Relaxed crystal structures

Na2ZrNbSi2O8(PO4) (Cc), relaxed in r2SCAN:
{"group": "Cc", "cell": {"a": 15.458, "b": 8.985, "c": 9.052, "beta": 124.94}, "sites": [["Na", "4a", 0, 0.0588, 0], ["Na", "4a", 0.0791, 0.2713, 0.7418], ["Zr", "4a", 0.4219, 0.2488, 0.8096], ["Nb", "4a", 0.2109, 0.2478, 0.1761], ["Si", "4a", 0.1695, 0.0989, 0.4824], ["Si", "4a", 0.3148, 0.4615, -0.0007], ["P", "4a", 0.4646, 0.1074, 0.4941], ["O", "4a", 0.0506, 0.3114, -0.0131], ["O", "4a", 0.0773, 0.1695, 0.4929], ["O", "4a", 0.1641, 0.083, -0.0011], ["O", "4a", 0.1565, 0.1343, 0.2913], ["O", "4a", 0.232, 0.3623, 0.0135], ["O", "4a", 0.249, 0.4179, 0.3314], ["O", "4a", 0.2819, 0.1599, 0.6434], ["O", "4a", 0.3568, 0.167, 0.3283], ["O", "4a", 0.3953, 0.4473, 0.681], ["O", "4a", 0.3885, 0.3556, 0.9713], ["O", "4a", 0.4763, 0.1508, 0.6658], ["O", "4a", 0.4745, 0.0597, 0.9863]]}

Ba3SrNb2O9 (P63/mmc), relaxed in r2SCAN:
{"group": "P6_3/mmc", "cell": {"a": 6.021, "c": 15.873}, "sites": [["Ba", "2b", 0, 0, 0.25], ["Ba", "4f", "1/3", "2/3", 0.1257], ["Sr", "2a", 0, 0, 0], ["Nb", "4f", "1/3", "2/3", 0.6559], ["O", "6h", 0.5167, 0.0334, 0.25], ["O", "12k", 0.1728, 0.3456, 0.6026]]}

LiZnNbO4 (P4322), relaxed in r2SCAN:
{"group": "P4_322", "cell": {"a": 6.075, "c": 8.355}, "sites": [["Li", "4a", 0, 0.2153, 0], ["Zn", "4c", 0.259, 0.259, 0.625], ["Nb", "4b", 0.5, 0.2128, 0], ["O", "8d", 0.0163, 0.2631, 0.2529], ["O", "8d", 0.2657, 0.4816, 0.0159]]}

Sr2LuNbO6 (P21/c), relaxed in r2SCAN:
{"group": "P2_1/c", "cell": {"a": 5.774, "b": 5.826, "c": 10.004, "beta": 125.11}, "sites": [["Sr", "4e", 0.2569, 0.0327, 0.7498], ["Lu", "2a", 0, 0, 0], ["Nb", "2d", 0.5, 0, 0.5], ["O", "4e", 0.1876, 0.0195, 0.2625], ["O", "4e", 0.265, 0.7024, 0.0384], ["O", "4e", 0.3402, 0.2256, 0.0408]]}

Na2Ba6Nb2O9(PO4)2 (P-3m1), relaxed in r2SCAN:
{"group": "P-3m1", "cell": {"a": 5.821, "c": 14.571}, "sites": [["Na", "2c", 0, 0, 0.2537], ["Ba", "1a", 0, 0, 0], ["Ba", "1b", 0, 0, 0.5], ["Ba", "2d", "1/3", "2/3", 0.157], ["Ba", "2d", "1/3", "2/3", 0.6809], ["Nb", "2d", "1/3", "2/3", 0.9122], ["P", "2d", "1/3", "2/3", 0.3951], ["O", "2d", "1/3", "2/3", 0.4999], ["O", "3e", 0.5, 0, 0], ["O", "6i", 0.1766, 0.8234, 0.8395], ["O", "6i", 0.1891, 0.8109, 0.3568]]}

KLa2NbO6 (C2/m), relaxed in r2SCAN:
{"group": "C2/m", "cell": {"a": 12.763, "b": 5.787, "c": 8.902, "beta": 106.1}, "sites": [["K", "4i", 0.115, 0, 0.4818], ["La", "4i", 0.1299, 0, 0.9279], ["La", "4i", 0.4104, 0, 0.7931], ["Nb", "4i", 0.3412, 0, 0.2973], ["O", "4g", 0, 0.2524, 0], ["O", "4i", 0.3224, 0, 0.4941], ["O", "8j", 0.0489, 0.2701, 0.7058], ["O", "8j", 0.2375, 0.2307, 0.1691]]}

LiNbO3 (R-3c), relaxed in r2SCAN:
{"group": "R-3c", "cell": {"a": 5.185, "c": 13.689}, "sites": [["Li", "6a", 0, 0, 0.25], ["Nb", "6b", 0, 0, 0], ["O", "18e", 0.3785, 0, 0.25]]}

Nb2O5 (C2/c), relaxed in r2SCAN:
{"group": "C2/c", "cell": {"a": 12.795, "b": 4.893, "c": 5.578, "beta": 104.56}, "sites": [["Nb", "8f", 0.1403, 0.2423, 0.251], ["O", "4e", 0, 0.1057, 0.25], ["O", "8f", 0.1099, 0.4453, 0.9733], ["O", "8f", 0.2055, 0.07, 0.628]]}

NbSbO4 (Pna21), relaxed in r2SCAN:
{"group": "Pna2_1", "cell": {"a": 5.566, "b": 4.928, "c": 11.918}, "sites": [["Nb", "4a", 0.1063, 0.0142, 0], ["Sb", "4a", 0.0414, 0.4526, 0.2531], ["O", "4a", 0.0771, 0.702, 0.4358], ["O", "4a", 0.1391, 0.2183, 0.5369], ["O", "4a", 0.1467, 0.8344, 0.8356], ["O", "4a", 0.1723, 0.1667, 0.146]]}

NaNbO3 (Pna21), relaxed in r2SCAN:
{"group": "Pna2_1", "cell": {"a": 5.516, "b": 5.442, "c": 7.889}, "sites": [["Na", "4a", 0.0255, 0.0064, 0], ["Nb", "4a", 0.0085, 0.4973, 0.2492], ["O", "4a", 0.0149, 0.4277, 0.4806], ["O", "4a", 0.2031, 0.7915, 0.2659], ["O", "4a", 0.224, 0.7837, 0.6927]]}
